Relaxed surfaces of GdCe3MnRb7S12 (C2)

Miller indices refer to the conventional cell with roughly a = 7.2 Å, b = 12.5 Å, c = 15.8 Å, beta = 107.8°. A slab's termination, or an adsorbate's site, needn't be the most stable one. Unless it was free, the lattice is the bulk crystal's, which may come from another functional.

A (132) slab (12 Ce, 4 Gd, 4 Mn, 28 Rb and 48 S atoms, net moment 48 μB), relaxed in r2SCAN+rVV10 with the first 48 atoms held:
96
Lattice="12.4261 0 0 4.0766 17.9179 0 0 0 25.665" pbc="T T F"
S 2.776 5.943 10.989
S 7.525 5.936 10.992
S 7.167 15.109 11.047
S 11.406 15.2 11.033
S 15.47 15.13 11.087
S 11.36 9.788 11.189
Rb 5.155 12.476 11.165
Rb 0.915 3.424 11.32
Rb 9.407 3.415 11.281
Rb 5.15 8.001 11.311
Ce 9.29 8.002 11.313
Ce 13.432 8.003 11.314
Rb 9.368 12.593 11.325
Rb 13.336 12.59 11.346
Ce 5.125 16.952 11.299
Gd 9.247 16.971 11.329
Mn 13.403 16.958 11.308
Rb 5.13 3.519 11.447
S 11.363 6.219 11.432
S 11.336 0.787 11.565
S 3.083 0.899 11.579
S 7.274 0.894 11.576
S 2.774 10.063 11.635
S 7.52 10.062 11.638
S 13.732 7.849 14.031
S 8.983 7.856 14.027
S 9.251 17.043 14.125
S 13.373 17.022 14.086
S 5.186 17.113 14.071
S 5.14 11.701 14.227
Rb 11.362 14.389 14.203
Ce 7.255 0.948 14.338
Mn 3.107 0.953 14.346
Rb 3.187 5.328 14.32
Rb 11.356 9.914 14.35
Gd 11.377 0.966 14.368
Rb 7.122 5.337 14.359
Ce 3.071 9.915 14.352
Ce 7.212 9.916 14.353
Rb 7.117 14.503 14.384
Rb 15.574 14.506 14.364
Rb 11.337 5.433 14.486
S 5.143 8.132 14.471
S 5.117 2.7 14.604
S 1.054 2.807 14.615
S 9.29 2.812 14.617
S 8.981 11.977 14.674
S 13.727 11.975 14.676
Rb 11.365 6.065 7.794
S 1.383 4.049 7.938
S 8.901 4.064 7.91
S 5.146 7.707 7.921
Rb 11.402 10.468 8.002
Rb 7.178 10.671 8.048
Rb 3.161 1.385 8.063
Rb 11.282 1.662 8.142
Rb 3.239 10.645 8.118
S 13.453 13.287 8.086
S 5.362 13.496 8.057
Rb 7.113 1.447 8.183
S 9.397 13.212 8.162
S 5.145 4.18 8.294
Ce 3.076 5.938 8.363
Ce 7.212 5.949 8.368
Ce 11.382 15.02 8.415
Gd 15.573 15.076 8.466
S 9.21 16.707 8.512
S 13.37 16.887 8.549
S 8.958 8.044 8.583
S 13.782 8.059 8.582
Mn 7.451 14.72 8.64
S 4.937 17.105 8.648
Mn 8.957 3.211 17.012
S 11.635 0.794 17.072
S 3.095 1.015 17.109
S 7.306 1.188 17.11
S 2.726 9.859 17.081
S 7.554 9.866 17.08
Ce 0.959 2.771 17.237
Gd 5.125 2.931 17.214
Ce 9.3 11.962 17.299
Ce 13.43 11.98 17.303
S 11.363 13.737 17.364
S 7.13 4.746 17.533
Rb 13.265 7.287 17.517
Rb 5.242 16.209 17.511
Rb 9.38 16.489 17.518
S 11.158 4.337 17.567
S 2.962 4.622 17.577
Rb 9.328 7.232 17.611
Rb 13.364 16.535 17.619
Rb 5.106 7.419 17.667
S 11.365 10.205 17.744
S 15.128 13.862 17.733
S 7.614 13.844 17.766
Rb 5.146 11.841 17.873

A (10-2) slab (12 Ce, 4 Gd, 4 Mn, 28 Rb and 48 S atoms, net moment 48 μB), relaxed in r2SCAN+rVV10 with the first 48 atoms held:
96
Lattice="12.445 0 0 0 17.9551 0 0 0 25.6924" pbc="T T F"
S 2.378 9.123 11.02
S 10.07 9.118 11.019
S 6.242 17.848 10.978
S 2.048 17.889 11.078
S 10.373 17.865 11.109
Rb 12.432 2.557 11.187
S 6.223 5.279 11.205
Rb 4.272 2.482 11.33
Rb 8.183 2.492 11.315
Rb 0.003 7.057 11.332
Ce 4.147 7.057 11.332
Ce 8.297 7.057 11.332
Rb 4.272 11.632 11.334
Rb 8.183 11.623 11.35
Mn 0.008 16.035 11.332
Gd 4.127 16.035 11.332
Ce 8.316 16.035 11.332
S 6.223 8.836 11.46
Rb 12.432 11.558 11.477
S 2.378 4.991 11.644
S 10.07 4.996 11.646
S 2.048 14.181 11.587
S 10.373 14.205 11.556
S 6.242 14.222 11.687
S 3.848 7.198 14.047
S 8.601 7.203 14.048
S 0.019 15.928 14.005
S 4.151 15.945 14.137
S 8.27 15.968 14.105
Rb 6.21 0.636 14.215
S 0 3.359 14.233
Rb 1.96 0.571 14.343
Rb 10.494 0.562 14.358
Ce 2.075 5.137 14.36
Rb 6.226 5.137 14.36
Ce 10.37 5.137 14.36
Rb 1.96 9.703 14.377
Rb 10.494 9.712 14.362
Ce 2.093 14.115 14.36
Mn 6.23 14.115 14.36
Gd 10.349 14.115 14.36
S 0 6.915 14.487
Rb 6.21 9.638 14.505
S 4.151 12.285 14.583
S 8.27 12.261 14.615
S 3.848 3.076 14.673
S 8.601 3.071 14.672
S 0.019 12.301 14.715
Rb 6.221 9.009 7.811
S 0.117 1.722 8.016
Rb 6.261 4.475 8.016
S 12.444 7.357 7.95
S 3.763 11.001 7.956
S 8.663 11.023 7.977
S 4.343 1.545 8.149
S 8.374 1.864 8.128
Rb 2.081 4.421 8.111
Rb 10.492 4.471 8.096
Rb 6.185 13.554 8.074
Rb 1.867 13.534 8.221
Rb 10.446 13.643 8.195
S 12.425 10.859 8.331
Ce 2.07 9.114 8.395
Ce 10.357 9.121 8.392
Gd 10.377 0.061 8.491
Ce 2.165 17.893 8.452
Mn 6.543 0.332 8.613
S 3.828 7.026 8.604
S 8.622 7.021 8.603
S 3.942 15.927 8.605
S 8.264 16.202 8.56
S 0.012 16.156 8.663
S 6.235 13.993 17.029
S 2.4 5.173 17.089
S 10.051 5.168 17.089
Mn 0.321 11.862 17.079
S 2.042 13.947 17.132
S 10.165 14.222 17.088
Gd 4.155 12.133 17.201
Ce 8.388 12.256 17.24
Ce 4.135 3.073 17.301
Ce 8.293 3.08 17.297
S 6.203 1.335 17.362
S 10.566 10.649 17.543
Rb 4.224 16.507 17.497
Rb 8.09 16.616 17.471
Rb 4.27 7.723 17.596
Rb 8.303 7.773 17.582
S 2.151 10.33 17.564
Rb 12.407 16.595 17.618
S 2.441 1.171 17.715
S 9.986 1.193 17.736
S 6.221 4.837 17.742
Rb 0.039 7.72 17.676
S 6.34 10.473 17.676
Rb -0.001 3.185 17.882

A (132) slab (12 Ce, 4 Gd, 4 Mn, 28 Rb and 48 S atoms, net moment 50 μB), relaxed in r2SCAN+rVV10 with the first 24 atoms held:
96
Lattice="12.4261 0 0 4.0766 17.9179 0 0 0 28.0581" pbc="T T F"
S 13.732 7.849 14.031
S 8.983 7.856 14.027
S 9.251 17.043 14.125
S 13.373 17.022 14.086
S 5.186 17.113 14.071
S 5.14 11.701 14.227
Rb 11.362 14.389 14.203
Ce 7.255 0.948 14.338
Mn 3.107 0.953 14.346
Rb 3.187 5.328 14.32
Rb 11.356 9.914 14.35
Gd 11.377 0.966 14.368
Rb 7.122 5.337 14.359
Ce 3.071 9.915 14.352
Ce 7.212 9.916 14.353
Rb 7.117 14.503 14.384
Rb 15.574 14.506 14.364
Rb 11.337 5.433 14.486
S 5.143 8.132 14.471
S 5.117 2.7 14.604
S 1.054 2.807 14.615
S 9.29 2.812 14.617
S 8.981 11.977 14.674
S 13.727 11.975 14.676
S 8.997 3.944 7.891
Rb 11.383 5.997 7.885
S 5.328 7.908 7.933
S 13.32 16.691 7.914
Rb 7.09 1.363 8.048
S 4.984 4.147 8.001
Rb 11.395 10.463 7.971
Rb 3.2 1.221 8.11
Rb 3.251 10.712 8.141
Rb 7.237 10.684 8.129
S 5.364 13.55 8.131
Rb 10.934 1.368 8.256
Ce 7.283 5.87 8.349
Ce 3.339 6.272 8.309
S 9.388 13.165 8.282
S 13.463 13.186 8.262
S 13.749 8.059 8.398
S 9.028 7.98 8.538
Ce 11.394 14.947 8.479
Gd 15.519 15.056 8.527
S 9.189 16.654 8.557
S 4.867 17.165 8.683
Mn 7.474 14.694 8.787
S 2.854 5.864 10.893
S 7.439 5.905 11.012
S 11.343 9.761 11.126
S 11.494 15.279 11.12
S 11.366 6.144 11.238
Ce 13.432 7.984 11.242
Rb 5.154 12.473 11.186
S 7.188 15.124 11.213
S 15.388 15.218 11.182
Rb 9.378 3.438 11.258
Rb 5.173 3.471 11.298
Ce 9.302 7.963 11.263
Rb 5.169 8.065 11.259
Ce 5.098 17.033 11.332
Rb 13.32 12.549 11.436
Gd 9.252 17.003 11.356
S 3.105 0.948 11.519
S 7.312 0.893 11.513
Rb 0.908 3.416 11.455
Rb 9.448 12.554 11.455
S 11.285 0.865 11.558
S 7.561 10.048 11.611
S 2.781 10.054 11.599
Mn 13.38 17.058 11.635
Mn 8.942 3.202 17.014
S 11.645 0.766 17.066
S 3.1 1.019 17.101
S 2.724 9.848 17.084
S 7.525 9.879 17.084
S 7.315 1.178 17.15
Ce 0.958 2.77 17.247
Gd 5.143 2.926 17.212
Ce 9.281 11.957 17.3
S 11.365 13.71 17.349
Ce 13.399 11.915 17.353
S 15.274 13.968 17.4
S 7.127 4.755 17.531
Rb 13.265 7.269 17.515
Rb 5.343 16.273 17.548
Rb 9.392 16.476 17.496
S 11.166 4.328 17.564
S 2.957 4.609 17.583
Rb 9.315 7.236 17.603
Rb 5.097 7.408 17.666
S 11.333 10.173 17.73
S 7.593 13.832 17.779
Rb 13.358 16.543 17.838
Rb 5.118 11.804 18.073
S 14.736 13.353 19.303

A (110) slab (6 Ce, 2 Gd, 2 Mn, 14 Rb and 24 S atoms, net moment 23.8 μB), relaxed in r2SCAN+rVV10 with the first 16 atoms held:
48
Lattice="7.1815 0 0 2.3585 15.7053 0 0 0 27.8373" pbc="T T F"
S 6.541 3.269 11.929
Gd 1.764 1.892 12.31
Ce 2.961 9.742 12.3
S 5.181 8.147 12.416
S 4.231 0.609 12.703
Rb 8.824 14.019 13.313
Rb 7.671 6.035 13.396
S 2.991 3.811 13.948
S 3.808 11.8 13.889
Mn 5.376 2.428 14.295
Rb 6.552 10.281 14.297
S 0.566 1.056 14.695
S 2.112 8.758 14.71
Rb 5.426 14.523 15.183
Rb 4.291 6.548 15.296
S 6.542 4.244 15.876
Rb 3.004 8.402 7.996
S 7.13 1.66 8.203
S 6.136 7.618 8.309
Rb 9.095 13.19 8.864
S 6.147 15.27 8.91
Rb 7.67 4.797 9.034
Mn 1.868 0.853 9.143
S 2.989 2.778 9.938
S 4.282 10.616 10.026
Ce 5.374 1.317 10.286
Ce 6.521 9.113 10.336
S 1.646 7.736 10.9
S 2.961 15.52 10.878
Rb 4.112 5.441 11.197
S 7.968 11.204 11.338
Rb 5.4 13.344 11.377
S 7.958 12.42 16.118
Ce 1.795 2.927 16.347
Ce 3.005 10.825 16.39
S 4.122 1.387 16.688
Rb 7.762 7.135 17.218
S 5.197 9.354 17.216
Rb 8.982 15.027 17.608
S 4.308 12.799 17.661
Gd 5.348 3.282 17.934
S 3.226 4.909 17.945
Ce 6.648 11.549 18.272
S 1.593 9.868 18.494
S 0.47 2.238 18.685
Rb 3.732 7.784 19.596
Rb 4.959 15.442 19.604
S 7.286 13.312 19.916

A (011) slab (9 Ce, 3 Gd, 3 Mn, 21 Rb and 36 S atoms, net moment 35.2 μB), relaxed in r2SCAN+rVV10 with the first 30 atoms held:
72
Lattice="7.1706 0 0 -2.4463 19.6158 0 0 0 30.4683" pbc="T T F"
S 2.308 1.408 12.76
S 3.454 4.874 12.899
Rb 2.346 7.941 12.905
S 1.284 10.91 12.901
Rb 1.07 17.864 12.999
S 2.656 14.846 13.059
Gd 4.724 2.495 13.683
Ce 3.501 12.316 13.667
S 4.871 9.974 14.033
S 5.932 0.071 14.383
Rb 5.789 6.679 14.422
Rb 4.798 16.622 14.533
S -0.03 3.612 14.569
S -1.453 13.342 14.896
Ce 1.139 1.205 15.255
Ce -0.084 11.001 15.269
Rb 2.365 5.46 15.929
S 0.761 8.471 15.876
S 2.131 12.413 16.035
Rb 1.052 15.382 16.023
S -0.037 18.468 16.007
S 3.516 2.281 16.197
Rb 3.501 9.687 16.87
Mn 2.278 19.498 16.867
S 3.447 17.076 17.57
S 7.039 0.926 17.709
Rb 5.932 3.993 17.715
S 4.869 6.962 17.711
Rb 4.656 13.916 17.809
S -0.929 10.899 17.868
Rb 0.09 2.254 7.915
Rb -1.373 12.524 7.867
S 6.088 5.324 8.107
S 4.747 15.334 8.074
S -0.971 18.91 8.277
S 1.193 14.098 9.028
Ce -0.236 16.565 8.959
Gd 1.118 6.051 9.332
Rb 3.746 0.93 9.7
Rb 2.02 10.8 9.708
S 2.316 3.802 9.769
S 3.258 7.586 9.755
S 2.104 17.409 10.049
Ce 4.717 5.158 10.425
Ce 3.405 15.08 10.358
S 4.309 12.457 10.939
Rb 5.764 9.462 11.083
S 6.032 2.831 11.194
Rb 4.614 19.372 11.158
S -1.509 16.397 11.299
S -0.239 6.459 11.497
Rb -0.102 13.665 11.993
Mn 1.205 3.577 12.209
Gd -1.318 18.251 18.402
Ce -0.013 8.344 18.559
S 1.276 5.883 19.036
S -0.109 15.707 18.973
Rb 2.32 2.688 19.211
S 1.147 19.278 19.268
Rb 1.319 12.629 19.386
S 2.208 9.26 19.938
Ce 3.622 6.898 19.996
Ce 2.268 16.88 20.075
S 3.895 14.683 20.773
Rb 5.683 1.36 20.947
S 4.399 4.547 20.929
S 5.723 8.248 20.924
Mn -1.378 16.043 20.937
S 4.634 18.088 20.918
Rb 4.677 11.222 20.995
Rb 0.024 5.726 22.059
S 0.479 16.521 22.087
